Relaxed crystal structures

Ba3LaO4 (R-3m), relaxed in r2SCAN:
{"group": "R-3m", "cell": {"a": 3.83, "c": 38.306}, "sites": [["La", "3a", 0, 0, 0], ["Ba", "3b", 0, 0, 0.5], ["Ba", "6c", 0, 0, 0.2509], ["O", "6c", 0, 0, 0.3658], ["O", "6c", 0, 0, 0.1229]]}

La3HgO2 (P4mm), relaxed in r2SCAN:
{"group": "P4mm", "cell": {"a": 4.128, "c": 9.618}, "sites": [["O", "2c", 0.5, 0, 0], ["La", "1b", 0.5, 0.5, 0.1258], ["Hg", "1a", 0, 0, 0.3775], ["La", "1b", 0.5, 0.5, 0.5189], ["La", "1a", 0, 0, 0.8776]]}

Ba3La2O6 (P-3m1), relaxed in r2SCAN:
{"group": "P-3m1", "cell": {"a": 3.94, "c": 15.84}, "sites": [["Ba", "1a", 0, 0, 0], ["Ba", "2d", "1/3", "2/3", 0.7966], ["La", "2d", "1/3", "2/3", 0.4013], ["O", "2d", "1/3", "2/3", 0.1017], ["O", "2c", 0, 0, 0.3035], ["O", "2d", "1/3", "2/3", 0.5565]]}
